Relaxed structures: amorphous SiO2/HfO2 with an oxide layer of 75% Ho and 25% Sc

Each slab has the added oxide between SiO2 below and HfO2 above. Learned potentials melted, quenched and relaxed it. DFT then relaxed only its middle, for up to 12 steps.

A slab (Hf24Ho6O108Sc2Si24), relaxed in r2SCAN:
164
Lattice="10.5 0 0 0 10.5 0 0 0 29" pbc="T T F"
O 7.549 8.555 5.213
O 10.416 8.448 5.349
O 9.002 6.321 5.394
O 5.518 10.246 5.557
O 6.22 2.295 5.744
Si 8.935 7.883 5.753
O 3.552 1.296 5.854
O 8.865 1.651 5.937
O 2.024 6.709 6.006
O 2.268 9.375 5.966
O 0.997 1.225 6.082
Si 5.123 1.172 6.234
O 8.237 4.099 6.204
O 0.493 4.634 6.152
Si 1.264 8.144 6.253
Si 6.49 9.203 6.291
Si 9.44 5.14 6.422
Si 2.34 0.419 6.488
Si 7.66 2.62 6.456
Si 10.136 1.412 6.907
Si 1.809 5.321 6.873
O 5.609 8.139 7.147
O 3.163 4.462 7.175
O 7.305 10.165 7.339
O 8.773 8.165 7.362
O 9.89 0.076 7.785
O 0.75 8.021 7.802
O 5.156 1.197 7.872
O 10.246 2.674 7.936
O 9.471 5.821 7.9
O 2.434 0.303 8.098
O 7.465 2.416 8.06
Si 8.641 9.618 8.064
O 1.423 5.681 8.426
O 5.323 3.706 8.572
Si 4.047 4.688 8.567
O 4.529 6.225 8.578
Si 0.167 6.698 8.598
Si 5.025 7.752 8.623
Si 6.013 2.256 8.769
O 3.753 8.69 9.039
Si 2.927 10.018 9.43
Si -0.001 2.641 9.594
O 8.33 9.541 9.633
O 6.245 7.861 9.678
O 1.551 2.127 9.938
O 3.166 4.336 9.873
O 10.198 7.13 10.058
O 0.357 4.152 10.158
O 3.94 0.459 10.281
O 6.169 1.875 10.307
O 1.767 9.499 10.423
Si 1.888 3.633 10.555
Si 7.213 8.809 10.557
O 9.494 1.94 10.663
Si 5.29 0.714 11.094
O 6.218 9.895 11.247
Si 9.673 7.431 11.563
O 8.108 7.925 11.576
Si 1.663 8.982 11.977
O 2.135 3.66 12.129
O 0.085 8.602 12.188
Si 9.132 2.101 12.3
O 8.485 3.704 12.309
O 5.036 4.772 12.276
O 4.959 1.496 12.444
Sc 6.217 3.324 12.432
O 9.847 6.067 12.431
O 2.586 7.719 12.452
O 7.797 1.286 12.643
O 2.156 10.178 12.963
Ho 3.245 5.474 13.08
Si 8.836 5.049 13.202
O 10.334 1.883 13.381
Ho 2.428 1.868 13.464
O 7.492 5.861 13.462
O 5.73 8.955 13.955
Ho 6.363 0.604 14.167
Ho 3.602 8.88 14.238
O 6.215 2.904 14.338
O 3.421 3.728 14.47
O 9.54 4.391 14.524
O 4.288 6.779 14.494
Hf 6.313 7.045 14.581
O 4.112 0.623 14.682
O 1.732 1.649 15.532
O 1.186 5.569 15.538
Hf 5.001 3.816 15.597
O 7.857 1.012 15.799
Ho 10.093 1.637 15.842
O 6.192 5.375 15.8
Si 10.225 4.978 15.877
O 7.46 8.076 15.852
Hf 3.311 0.922 16.445
O 2.869 9.438 16.356
O 5.072 2.115 16.728
O 9.118 5.723 16.744
O 0.167 3.691 16.92
O 0.395 10.348 17.34
Sc 1.974 5.314 17.371
O 5.582 10.292 17.426
Hf 7.032 1.467 17.545
O 3.687 4.204 17.484
O 0.57 7.135 17.533
O 5.648 7.214 17.572
Hf 6.975 8.735 17.614
Ho 7.194 5.566 17.73
O 6.628 3.478 17.932
O 2.97 6.891 17.922
Hf 1.738 8.66 17.853
O 9.03 1.999 18.02
O 3.382 1.4 18.523
O 8.012 10.301 18.483
O 8.158 7.507 18.649
Hf 4.839 3.322 18.863
Hf 9.902 0.148 19.02
Hf 10.045 3.495 19.005
Hf 9.868 6.726 19.042
Hf 4.5 7.132 19.124
Hf 4.556 10.443 19.202
O 8.756 4.96 19.279
O 3.207 8.949 19.254
O 0.88 5.076 19.35
O 5.885 1.589 19.545
O 5.457 5.252 19.5
O 0.369 8.768 19.527
O 0.51 1.754 19.628
O 5.808 8.734 19.613
O 4.656 3.451 21.221
O 9.908 3.454 21.212
O 4.657 6.948 21.221
O 9.909 6.947 21.211
O 4.661 10.448 21.219
O 9.912 10.446 21.211
O 1.936 3.442 21.413
O 7.183 3.447 21.416
O 1.936 6.942 21.415
O 7.185 6.945 21.417
O 1.938 10.443 21.41
O 7.186 10.445 21.412
Hf 0.826 1.692 21.695
Hf 6.073 1.695 21.705
Hf 0.822 5.193 21.698
Hf 6.071 5.197 21.706
Hf 0.826 8.692 21.696
Hf 6.074 8.696 21.705
Hf 3.407 3.442 22.805
Hf 8.661 3.446 22.799
Hf 3.408 6.942 22.805
Hf 8.662 6.944 22.8
Hf 3.408 10.442 22.803
Hf 8.662 10.444 22.797
O 2.261 1.69 23.227
O 4.704 1.696 23.177
O 7.516 1.695 23.226
O 9.956 1.698 23.165
O 2.261 5.19 23.228
O 4.702 5.197 23.18
O 7.514 5.195 23.23
O 9.954 5.198 23.172
O 2.261 8.694 23.227
O 4.704 8.694 23.176
O 7.515 8.697 23.227
O 9.956 8.694 23.168

A slab (Hf24Ho6O108Sc2Si24), relaxed in r2SCAN:
164
Lattice="10.5 0 0 0 10.5 0 0 0 29" pbc="T T F"
O 5.884 4.93 5.21
O 6.747 2.186 5.297
O 7.482 9.965 5.363
O 4.007 6.961 5.495
O 6.456 7.503 5.508
O 4.28 2.982 5.659
O 2.08 8.963 5.703
O 2.395 1.121 5.778
O 1.597 6.34 5.832
Si 5.82 3.424 5.866
O 1.711 3.65 5.863
Si 5.43 6.338 5.938
Si 7.099 0.85 6.163
Si 2.645 7.499 6.184
O 8.898 7.745 6.221
Si 7.484 8.54 6.174
Si 2.865 2.581 6.299
O 9.919 5.189 6.282
Si 1.023 4.974 6.474
Si 1.762 10.338 6.533
O 0.201 0.15 6.863
O 5.765 0.5 7.063
Si 9.241 6.435 7.111
O 8.332 1.097 7.183
O 6.34 3.605 7.407
O 5.428 6.012 7.553
O 7.07 8.876 7.722
O 7.943 5.783 7.803
O 2.886 7.628 7.789
O 3.097 2.569 7.899
Si 9.657 0.679 7.993
O 2.472 10.2 7.977
O 1.308 4.886 8.076
Si 6.574 5.019 8.19
O 10.321 6.966 8.233
Si 6.027 9.979 8.313
Si 3.154 8.936 8.711
O 10.076 2.051 8.787
O 4.735 9.194 8.841
Si 0.553 5.842 9.127
O 9.382 10.021 9.086
Si 3.223 2.697 9.521
O 6.581 0.318 9.553
O 6.314 4.587 9.69
O 9.851 5.006 9.773
O 4.286 1.588 10.101
O 3.601 4.167 10.106
O 1.797 2.38 10.216
Si 0.223 2.089 10.309
O 1.511 6.435 10.272
O 2.693 8.794 10.267
Si 5.68 0.988 10.725
Si 9.686 9.851 10.684
O 0.114 8.537 10.841
O 0.089 0.659 11.049
Si 1.546 7.879 11.026
Si 6.534 3.897 11.143
O 6.593 2.28 11.163
Si 9.505 4.666 11.305
O 4.178 6.552 11.347
O 10.052 3.129 11.379
O 7.888 4.744 11.493
Si 3.89 4.99 11.511
O 8.469 9.701 11.682
O 5.437 10.316 11.845
O 5.31 4.362 12.085
O 9.953 5.81 12.324
Ho 4.272 8.386 12.362
O 2.049 7.753 12.547
O 2.752 4.618 12.645
O 6.326 7.539 13.274
Ho 7.192 9.63 13.309
Sc 1.184 5.869 13.412
O 7.46 3.616 13.537
Sc 7.599 5.666 13.578
Ho 2.061 2.802 13.958
O 0.487 4.167 14.084
O 3.212 0.985 14.172
O 6.71 0.961 14.307
O 4.842 9.257 14.532
Si 6.919 2.555 14.577
O 8.896 6.093 14.987
O 5.364 2.76 15.094
O 6.228 5.6 15.085
Hf 4.644 0.671 15.318
O 1.179 6.633 15.252
Hf 5.714 7.547 15.347
O 10.206 9.998 15.346
O 7.556 8.818 15.458
O 2.982 3.566 15.696
O 3.938 6.471 15.68
O 0.349 2.135 15.812
O 7.948 2.805 15.808
Ho 9.789 4.175 15.81
Ho 9.875 7.929 15.802
Hf 4.741 4.526 16.008
Si 10.333 0.693 16.41
Hf 2.258 6.29 16.972
O 3.679 0.476 17.132
O 6.243 0.811 17.343
O 8.871 0.751 17.264
O 0.946 4.675 17.295
O 5.961 8.122 17.287
O 6.111 3.929 17.437
O 0.992 7.917 17.415
Hf 7.468 9.569 17.399
O 1.056 0.463 17.475
Ho 2.103 2.541 17.604
Hf 7.595 2.444 17.752
O 3.721 4.93 17.822
O 9.021 8.489 17.835
O 9.15 3.536 18.033
O 3.395 7.678 18.043
Hf 2.317 9.485 18.114
Hf 4.992 0.83 19.041
O 3.909 2.488 18.968
Hf 5.074 4.218 19.139
Hf 5.076 7.943 19.121
Hf 10.491 4.524 19.169
O 9.197 6.085 19.197
Hf 10.335 7.667 19.197
O 6.492 9.569 19.387
O 3.874 9.716 19.43
O 6.473 2.515 19.544
O 1.183 2.897 19.511
O 5.841 6.106 19.52
O 1.272 6.169 19.535
O 1.138 9.344 19.633
O 5.207 0.865 21.237
O 10.456 0.868 21.235
O 5.203 4.355 21.239
O 10.452 4.355 21.245
O 5.205 7.855 21.233
O 10.454 7.854 21.235
O 2.481 0.858 21.426
O 7.731 0.862 21.433
O 2.477 4.354 21.439
O 7.728 4.358 21.442
O 2.476 7.852 21.424
O 7.728 7.86 21.43
Hf 1.361 2.605 21.725
Hf 6.612 2.609 21.727
Hf 1.36 6.102 21.724
Hf 6.613 6.108 21.722
Hf 1.365 9.606 21.712
Hf 6.615 9.61 21.72
Hf 3.946 0.855 22.817
Hf 9.2 0.859 22.82
Hf 3.948 4.353 22.822
Hf 9.196 4.357 22.828
Hf 3.945 7.852 22.812
Hf 9.197 7.858 22.817
O 5.236 2.607 23.196
O 10.488 2.605 23.199
O 2.798 6.108 23.248
O 5.236 6.107 23.188
O 8.047 6.113 23.25
O 10.487 6.11 23.196
O 2.798 9.603 23.237
O 5.236 9.606 23.184
O 8.049 9.609 23.248
O 10.488 9.61 23.179
O 2.797 2.601 23.251
O 8.049 2.608 23.256

A slab (Hf24Ho6O108Sc2Si24), relaxed in r2SCAN:
164
Lattice="10.5 0 0 0 10.5 0 0 0 29" pbc="T T F"
O 0.84 8.941 5.308
O 9.098 7.178 5.55
O 5.346 7.885 5.627
O 3.725 9.862 5.571
O 8.989 4.465 5.812
O 6.382 10.398 5.762
O 1.665 0.791 5.875
O 8.192 1.866 5.967
O 2.261 3.598 6.039
O 4.191 5.452 6.003
O 6.791 5.821 6.028
Si 2.143 9.735 6.012
Si 9.937 8.491 6.087
Si 5.168 9.394 6.195
O 8.937 9.77 6.176
Si 8.383 5.905 6.297
Si 5.375 6.476 6.425
Si 7.77 0.373 6.476
Si 1.586 2.216 6.637
Si 9.028 3.075 6.664
O 0.037 2.566 6.843
Si 2.922 4.879 6.831
O 1.899 6.135 7.07
O 2.336 8.826 7.373
O 10.449 7.977 7.541
Si 1.474 7.513 7.85
O 5.347 9.317 7.823
O 8.534 5.994 7.922
O 2.355 1.893 8.023
O 5.153 6.781 8.023
O 7.542 0.557 8.071
O 8.458 3.424 8.162
O 3.437 4.273 8.262
Si 5.214 8.133 8.938
Si 8.52 4.809 9.032
Si 2.932 2.97 9.077
O 1.628 7.362 9.458
Si 7.798 0.759 9.644
O 9.414 0.738 9.826
O 4.034 8.717 9.847
O 6.412 7.771 9.948
O 4.041 2.299 10.007
O 1.682 3.438 10.019
O 9.85 5.112 9.954
O 7.329 4.674 10.128
O 7.082 2.082 10.186
O 7.188 10.077 10.579
O 0.354 9.267 10.831
Si 1.338 7.987 10.926
Si 10.243 0.251 11.127
Si 6.902 3.405 11.104
Si 6.71 8.702 11.231
Si 3.884 9.348 11.335
O 3.716 0.408 11.469
O 0.829 1.389 11.499
Si 1.48 2.862 11.515
Si 10.279 5.345 11.473
O 5.363 3.526 11.636
Si 4.251 2.062 11.691
O 0.695 6.688 11.748
O 2.6 8.468 11.817
O 7.755 7.888 12.134
O 5.324 8.964 12.115
O 0.435 3.994 12.158
O 9.194 0.18 12.33
O 2.875 2.817 12.312
O 7.776 3.319 12.456
O 9.093 5.634 12.554
O 5.127 1.64 13.068
Si 7.883 6.618 13.132
O 6.566 5.814 13.554
Si 9.221 0.148 13.949
Sc 9.21 3.491 14.01
Ho 5.858 3.597 14.003
O 10.469 9.664 14.328
Ho 0.219 6.658 14.445
Ho 5.253 10.361 14.355
O 8.529 7.104 14.528
O 7.717 10.37 14.486
O 9.588 1.609 14.597
O 2.218 7.545 14.6
O 3.195 10.213 14.692
O 7.617 3.432 15.126
O 10.393 4.695 15.125
Hf 1.641 9.383 15.399
Sc 6.731 6.499 15.664
O 5.12 7.798 15.679
O 5.092 4.915 15.824
O 5.554 1.278 15.882
Ho 3.435 6.409 15.953
Ho 7.734 1.443 16.165
O 0.402 7.849 16.213
O 7.366 8.192 16.578
Hf 9.237 8.25 17.115
O 1.83 5.718 17.3
O 1.432 10.243 17.347
O 9.137 10.316 17.34
O 9.006 6.248 17.419
O 9.167 2.625 17.497
Ho 10.458 4.549 17.468
O 4.005 2.873 17.636
O 1.272 2.731 17.696
O 6.404 6.198 17.719
Hf 5.581 8.326 17.692
O 6.608 10.247 17.713
O 6.572 2.821 17.776
O 4.111 9.754 17.925
Hf 5.106 1.16 18.015
Hf 5.297 4.431 17.953
O 3.938 7.074 18.007
Hf 0.023 1.182 18.055
Hf 2.451 6.267 19.142
O 8.937 8.229 19.117
Hf 2.495 9.966 19.145
Hf 2.614 2.972 19.171
Hf 7.898 6.276 19.172
Hf 7.967 2.916 19.276
O 9.041 4.601 19.33
O 3.82 4.699 19.321
Hf 7.867 10.03 19.279
O 3.659 1.184 19.465
O 9.071 1.148 19.573
O 1.649 8.144 19.584
O 6.429 8.196 19.594
O 1.19 1.021 19.691
O 6.452 1.17 19.721
O 1.257 4.623 19.664
O 6.528 4.591 19.67
O 2.42 2.88 21.338
O 7.668 2.891 21.33
O 2.422 6.386 21.337
O 7.672 6.377 21.33
O 2.418 9.882 21.338
O 7.666 9.879 21.329
O 5.142 2.884 21.524
O 10.394 2.884 21.524
O 5.145 6.383 21.522
O 10.397 6.385 21.529
O 5.141 9.884 21.525
O 10.392 9.884 21.524
Hf 1.011 1.134 21.82
Hf 6.258 1.134 21.813
Hf 1.014 4.634 21.82
Hf 6.265 4.633 21.815
Hf 1.013 8.135 21.822
Hf 6.261 8.134 21.812
Hf 3.679 2.882 22.92
Hf 8.927 2.883 22.914
Hf 3.682 6.382 22.918
Hf 8.926 6.381 22.916
Hf 3.676 9.882 22.921
Hf 8.925 9.882 22.913
O 2.385 1.132 23.292
O 4.828 1.133 23.345
O 7.635 1.135 23.278
O 10.075 1.133 23.342
O 2.39 4.635 23.29
O 4.832 4.633 23.343
O 7.638 4.635 23.291
O 10.079 4.631 23.344
O 2.388 8.135 23.294
O 4.83 8.132 23.341
O 7.636 8.131 23.282
O 10.077 8.135 23.345

A slab (Hf24Ho6O108Sc2Si24), relaxed in r2SCAN:
164
Lattice="10.5 0 0 0 10.5 0 0 0 29" pbc="T T F"
O 9.739 0.756 5.191
O 1.187 9.284 5.32
O 9.006 8.667 5.518
O 8.738 3.546 5.617
O 8.251 6.157 5.602
Si 10.173 9.781 5.777
O 3.973 8.956 5.92
O 6.047 0.08 6.035
O 2.245 6.961 5.977
Si 9.345 2.083 6.101
O 5.645 2.652 6.127
O 3.972 4.904 6.126
O 6.487 8.022 6.189
Si 2.411 8.58 6.192
Si 8.047 7.609 6.316
Si 8.325 4.835 6.539
O 3.032 2.526 6.645
Si 5.438 9.182 6.595
Si 6.451 1.424 6.839
O 0.265 2.458 6.767
Si 4.377 3.445 6.759
Si 2.793 5.747 6.906
O 8.058 1.578 6.962
Si 1.647 2.975 7.4
O 1.712 4.614 7.377
O 6.914 4.845 7.386
O 10.213 9.863 7.398
O 9.506 5.06 7.652
O 2.159 9.079 7.728
O 8.411 7.379 7.924
O 3.34 6.514 8.218
O 5.422 9.258 8.238
O 4.755 3.789 8.319
O 0.404 7.352 8.321
Si 0.667 8.96 8.342
O 5.941 1.275 8.372
Si 9.608 6.411 8.55
O 1.731 2.239 8.829
Si 6.05 4.673 8.767
Si 5.52 10.492 9.284
O 5.466 5.996 9.522
Si 3.896 6.455 9.724
O 7.276 4.117 9.792
O 0.557 9.473 9.805
O 9.904 3.236 10.032
O 4.076 0.024 10.052
O 9.401 5.856 10.053
O 3.441 7.91 10.23
Si 0.895 2.488 10.257
Si 8.751 4.302 10.473
O 6.605 10.225 10.461
O 3.252 5.419 10.783
O 0.743 1.071 10.896
Si 3.633 9.286 11.028
O 1.711 3.459 11.302
Si 0.68 9.925 11.368
O 0.027 8.3 11.827
Si 6.383 9.546 11.942
O 2.304 9.709 11.866
Si 2.497 4.686 12.021
O 8.785 4.656 12.05
Sc 10.19 6.431 12.012
O 4.878 8.915 11.993
O 7.543 8.536 12.309
O 1.407 5.678 12.748
O 0.021 10.452 12.798
O 6.283 0.185 13.109
O 3.499 4.303 13.232
O 4.386 1.951 13.563
Ho 9.16 8.972 13.604
O 6.119 4.15 13.679
O 9.57 6.693 13.912
Si 4.695 3.509 14.041
Si 5.088 0.592 14.13
Ho 8.044 4.893 14.118
Ho 1.621 0.032 14.213
O 3.925 9.983 14.481
O 9.305 3.515 15.026
Ho 1.012 6.384 15.027
O 1.796 8.453 14.952
O 9.944 10.494 15.211
O 5.786 0.916 15.522
O 7.939 8.868 15.464
O 4.621 3.542 15.685
O 1.62 1.482 15.786
O 5.518 7.543 15.927
Hf 3.587 8.393 15.897
O 1.433 4.504 16.014
Hf 0.251 2.913 16.133
O 7.719 6.233 16.228
Si 7.098 7.772 16.272
O 2.996 6.579 16.55
Hf 8.964 10.292 16.82
Hf 5.394 2.091 17.009
O 0.019 6.549 17.133
Ho 5.123 5.55 17.287
O 7.236 0.721 17.518
O 6.595 3.664 17.469
O 3.249 9.335 17.539
O 10.089 1.549 17.63
O 7.275 8.423 17.765
O 10.442 9.391 17.796
Ho 1.733 0.477 17.881
O 3.6 1.717 17.867
O 10.341 4.103 17.913
O 3.462 4.407 18.023
Hf 1.719 5.426 17.959
Hf 8.906 5.678 17.997
O 6.935 5.771 18.746
O 4.915 7.171 18.917
O 1.773 7.13 19.132
O 5.603 1.982 19.285
Hf 6.991 0.466 19.441
O 8.989 7.077 19.401
Hf 0.143 8.283 19.407
Sc 3.46 8.422 19.417
O 1.555 1.915 19.485
Hf 10.198 2.762 19.471
Hf 3.361 3.025 19.454
Hf 6.865 3.668 19.475
Hf 6.8 7.682 19.549
O 8.326 1.979 19.71
O 1.667 4.394 19.854
O 8.8 4.43 19.861
O 1.673 9.623 19.913
O 5.447 9.563 19.909
O 8.457 9.619 19.936
O 5.068 4.359 20.029
O 3.424 3.14 21.576
O 6.912 3.137 21.579
O 10.399 3.139 21.573
O 3.434 8.391 21.569
O 6.924 8.388 21.574
O 10.414 8.39 21.572
O 3.419 0.419 21.763
O 6.918 0.419 21.771
O 10.415 0.417 21.765
O 3.422 5.666 21.772
O 6.918 5.668 21.777
O 10.416 5.665 21.771
Hf 1.668 9.808 22.049
Hf 1.666 4.559 22.056
Hf 5.169 4.553 22.065
Hf 8.664 4.553 22.062
Hf 5.17 9.804 22.053
Hf 8.665 9.803 22.055
Hf 3.416 1.889 23.157
Hf 6.914 1.89 23.164
Hf 10.411 1.89 23.157
Hf 3.424 7.144 23.157
Hf 6.922 7.144 23.164
Hf 10.42 7.142 23.158
O 1.658 3.189 23.523
O 5.163 3.187 23.542
O 8.657 3.187 23.54
O 1.675 8.442 23.521
O 5.175 8.441 23.532
O 8.67 8.44 23.535
O 1.665 0.749 23.575
O 5.161 0.744 23.58
O 8.666 0.744 23.582
O 1.671 6.002 23.581
O 5.169 5.998 23.589
O 8.673 5.997 23.586

A slab (Hf24Ho6O108Sc2Si24), relaxed in r2SCAN:
164
Lattice="10.5 0 0 0 10.5 0 0 0 29" pbc="T T F"
O 0.157 7.94 5.321
O 8.508 2.124 5.354
O 2.84 7.321 5.404
O 8 7.351 5.364
O 0.565 1.267 5.508
O 2.162 9.77 5.518
O 5.884 2.443 5.593
O 5.411 6.386 5.569
O 3.276 1.653 5.724
O 7.429 4.682 5.722
O 9.048 9.944 5.719
Si 1.643 8.293 5.901
Si 9.534 1 5.986
Si 7.337 3.072 6.027
Si 6.974 6.236 6.04
Si 9.2 8.319 5.97
Si 1.981 0.748 6.133
Si 3.934 6.487 6.263
Si 4.66 1.943 6.543
O 3.195 5.057 6.488
O 4.979 0.571 7.359
O 1.437 8.235 7.498
O 9.583 1.3 7.59
O 7.467 2.858 7.635
O 4.41 3.12 7.632
O 7.012 6.582 7.641
O 9.196 7.953 7.573
O 4.149 7.168 7.705
O 1.915 0.639 7.779
Si 3.121 4.091 7.776
O 1.792 3.168 7.908
O 7.395 0.229 8.205
Si 8.22 1.629 8.393
Si 5.835 0.018 8.611
Si 8.152 7.243 8.601
Si 1.863 1.843 8.87
O 8.853 5.813 9.027
O 5.362 9.019 9.024
O 3.207 4.967 9.122
Si 1.355 7.886 9.064
Si 4.311 7.785 9.173
O 0.919 6.316 9.275
O 2.823 8.223 9.674
O 0.605 1.715 9.827
O 3.155 1.925 9.83
O 5.81 1.003 9.932
O 8.569 2.145 9.869
O 0.243 8.71 9.944
Si 10.131 5.611 9.958
O 8.089 8.128 9.956
O 4.802 6.638 10.255
O 10.299 4.128 10.522
Si 9.96 2.497 10.648
Si 3.883 5.296 10.551
Si 9.486 8.266 10.867
O 4.63 3.899 10.961
Si 3.68 2.564 11.227
O 9.752 6.62 11.266
Si 5.933 0.959 11.576
O 2.8 5.579 11.739
O 6.197 9.965 11.996
O 4.469 1.46 12.068
O 9.913 1.961 12.121
O 2.45 3.042 12.14
O 9.152 9.158 12.123
O 6.959 2.017 12.33
O 8.192 4.392 12.716
Si 2.402 4.474 12.93
Ho 7.103 8.546 13.162
Hf 9.728 5.606 13.258
Si 7.464 3.139 13.398
O 0.866 4.517 13.425
Ho 9.768 0.43 13.537
O 0.385 7.259 13.483
O 3.437 4.606 14.143
O 8.297 6.919 14.127
O 8.048 9.951 14.445
O 8.524 2.381 14.489
O 6.344 3.592 14.544
Si 0.967 7.876 14.812
O 0.67 9.49 14.929
O 0.587 1.478 14.953
O 5.809 8.615 14.971
O 2.482 7.437 15.083
O 9.59 4.97 15.297
Sc 10.166 3.066 15.684
Ho 4.72 4.753 15.753
O 3.14 0.199 16.034
O 5.768 0.989 16.016
Hf 8.65 6.585 16.009
Sc 7.17 2.52 16.142
O 0.088 7.339 16.123
Ho 3.909 8.549 16.097
Hf 6.998 9.867 16.081
O 6.816 5.881 16.448
Hf 1.176 0.284 16.461
O 8.292 0.885 16.774
O 2.996 3.166 16.998
O 8.035 8.359 17.125
Hf 4.167 1.538 17.16
O 4.376 6.503 17.245
O 0.443 2.063 17.35
O 5.564 3.294 17.263
O 8.697 3.301 17.429
O 2.09 8.747 17.55
O 5.583 9.001 17.646
Ho 1.045 6.775 17.929
Hf 6.164 6.864 18.011
O 9.304 6.572 18.31
O 10.329 10.197 18.29
O 2.458 0.861 18.477
Hf 9.116 1.447 18.52
O 0.869 4.739 18.499
Hf 1.832 3.024 18.719
O 5.268 1.128 18.825
Hf 9 8.664 18.976
O 6.605 5.225 19.101
Ho 9.072 4.562 19.19
O 7.817 10.398 19.199
Hf 5.702 3.436 19.272
Hf 2.072 9.578 19.322
Hf 5.822 9.844 19.425
O 7.512 2.672 19.731
O 3.726 3.08 19.703
O 7.121 7.988 19.704
O 0.467 8.1 19.701
O 3.856 8.759 19.73
O 0.037 2.552 19.762
O 2.056 4.051 21.408
O 5.553 4.057 21.405
O 9.055 4.051 21.403
O 2.057 9.299 21.407
O 5.554 9.306 21.404
O 9.051 9.302 21.404
O 2.054 1.522 21.6
O 5.553 1.529 21.598
O 9.055 1.525 21.6
O 2.054 6.772 21.601
O 5.554 6.779 21.604
O 9.054 6.774 21.595
Hf 0.305 2.639 21.889
Hf 3.803 2.642 21.889
Hf 7.304 2.643 21.887
Hf 0.304 7.888 21.886
Hf 3.802 7.891 21.891
Hf 7.305 7.893 21.887
Hf 2.053 0.052 22.991
Hf 5.553 0.056 22.988
Hf 9.052 0.053 22.989
Hf 2.053 5.302 22.993
Hf 5.553 5.306 22.992
Hf 9.053 5.305 22.987
O 0.303 1.2 23.419
O 3.803 1.202 23.415
O 7.303 1.203 23.413
O 0.304 4.009 23.36
O 3.805 4.01 23.364
O 7.304 4.011 23.36
O 0.301 6.451 23.415
O 3.801 6.452 23.419
O 7.307 6.453 23.414
O 0.302 9.258 23.358
O 3.805 9.26 23.364
O 7.304 9.261 23.362

A slab (Hf24Ho6O108Sc2Si24), relaxed in r2SCAN:
164
Lattice="10.5 0 0 0 10.5 0 0 0 29" pbc="T T F"
O 2.934 7.616 5.09
O 2.021 5.082 5.243
O 2.283 10.496 5.458
O 10.009 3.853 5.609
O 4.697 5.555 5.648
Si 3.159 6.142 5.774
O 1.854 2.555 5.863
O 7.084 4.106 5.864
Si 1.091 3.98 6.042
Si 2.674 8.983 5.972
O 6.705 0.15 6.222
Si 2.622 1.268 6.442
O 4.266 1.364 6.429
O 9.384 10.019 6.418
Si 8.585 3.684 6.455
Si 6.032 5.204 6.538
O 4.204 9.258 6.549
Si 5.177 0.056 6.829
O 8.49 2.088 6.799
O 6.965 6.523 6.791
O 1.292 8.655 6.803
Si 8.154 0.487 6.95
O 9.471 7.399 7.022
Si 10.236 8.835 7.214
O 2.877 6.383 7.361
O 1.141 4.42 7.608
O 8.774 4.814 7.635
Si 8.352 6.4 7.654
O 2.164 1.002 8.001
O 5.543 4.683 8.012
Si 2.068 5.465 8.424
O 5.476 10.496 8.392
O 8.065 0.122 8.528
O 10.206 9.215 8.795
O 7.84 6.877 9.116
O 3.251 4.647 9.241
O 1.206 6.333 9.422
Si 4.858 4.53 9.481
Si 2.475 0.624 9.566
Si 9.062 10.039 9.629
O 3.37 9.748 9.661
Si 4.976 9.887 9.764
O 5.466 3.115 10.03
O 5.751 8.494 10.099
O 3.359 1.815 10.156
Si 7.207 7.765 10.263
O 1.269 0.474 10.611
O 9.345 0.78 10.587
O 5.276 5.622 10.635
O 8.278 8.964 10.606
O 5.399 0.431 10.97
Si 4.74 2.023 10.981
Si 1.022 6.483 11.031
O 0.376 2.916 11.273
O 9.966 6.708 11.269
Si 0.123 1.323 11.433
O 1.986 7.703 11.498
O 7.121 7.022 11.707
O 1.499 5.159 11.846
Si 5.837 5.958 12.151
O 4.531 2.432 12.473
Si 0.866 3.841 12.534
Sc 9.163 7.909 12.535
Si 1.872 8.488 12.925
O 10.444 1.074 12.988
O 6.377 4.769 13.029
O 4.92 7.028 13
O 0.283 8.953 13.018
Ho 5.688 9.182 13.024
O 3.045 9.635 13.015
O 1.961 3.145 13.495
O 10.043 4.238 13.47
O 7.832 9.129 13.591
Ho 3.342 1.183 13.751
O 2.083 7.39 14.127
O 5.36 0.441 14.167
O 9.261 6.749 14.185
Ho 9.38 0.028 14.463
Si 9.728 5.265 14.688
Ho 6.43 3.935 15.049
Sc 4.259 7.015 15.081
O 5.672 8.578 15.208
O 7.716 1.448 15.4
O 0.614 5.414 15.514
O 2.241 1.316 15.614
Ho 2.152 3.68 15.628
O 5.918 5.936 15.562
Ho 7.574 7.328 15.61
O 8.494 4.907 15.707
O 0.583 9.534 15.66
Hf 6.163 10.48 15.929
O 4.629 2.949 15.969
O 3.279 5.488 16.027
Hf 1.129 7.469 15.97
O 10.296 1.371 16.16
O 3.021 8.367 16.241
Si 1.133 0.425 16.359
O 7.879 9.398 16.433
O 4.445 0.332 16.985
O 9.73 7.441 16.966
Hf 8.554 1.878 17.228
O 7.113 3.519 17.393
O 6.747 1.053 17.819
Hf 5.123 2.24 17.807
O 2.05 3.771 17.784
O 1.741 6.805 17.794
O 9.721 3.503 17.915
Hf 3.517 9.213 17.948
O 1.664 10.464 17.854
Hf 3.444 5.442 18.031
Hf 8.367 5.003 18.06
O 7.446 7 18.072
O 4.513 7.16 18.112
Hf 8.754 8.849 18.187
O 9.345 0.294 18.284
O 4.842 4.089 18.771
O 5.284 9.437 18.944
O 10.448 8.771 19.348
Hf 0.786 3.613 19.356
Hf 0.872 7.045 19.538
Hf 5.983 7.593 19.482
Hf 0.45 0.351 19.641
O 10.01 5.49 19.602
O 4.566 1.573 19.727
O 2.279 5.34 19.747
O 1.869 1.905 19.774
O 2.742 8.555 19.765
O 7.533 4.728 19.867
O 7.568 9.167 19.85
O 9.87 2.03 20.072
Hf 5.814 0.152 20.579
Hf 5.763 3.974 20.631
O 4.926 5.979 20.663
O 6.78 2.206 20.866
O 7.316 7.062 21.084
O 5.283 8.614 21.279
O 1.756 10.423 21.278
O 1.391 3.778 21.403
O 1.61 7.038 21.418
O 9.767 10.398 21.401
Hf 2.968 1.786 21.54
Hf 8.573 1.643 21.692
O 4.016 3.605 21.693
Hf 2.91 5.399 21.717
Hf 8.607 5.466 21.658
O 9.653 7.256 21.656
Hf 3.199 8.823 21.727
O 9.262 3.562 21.897
O 4.194 0.247 21.965
O 7.266 0.059 22.061
Hf 8.269 8.766 22.063
O 6.697 4.979 22.437
Hf 5.824 6.843 22.516
O 3.829 6.989 22.778
Hf 0.575 10.496 22.991
Hf 0.399 3.611 23.097
Hf 0.513 7.149 23.116
O 1.787 1.828 23.203
O 9.783 1.646 23.385
O 1.779 5.253 23.426
O 9.803 5.437 23.438
O 1.868 8.874 23.357
O 7.099 7.969 23.468
O 9.841 8.906 23.541
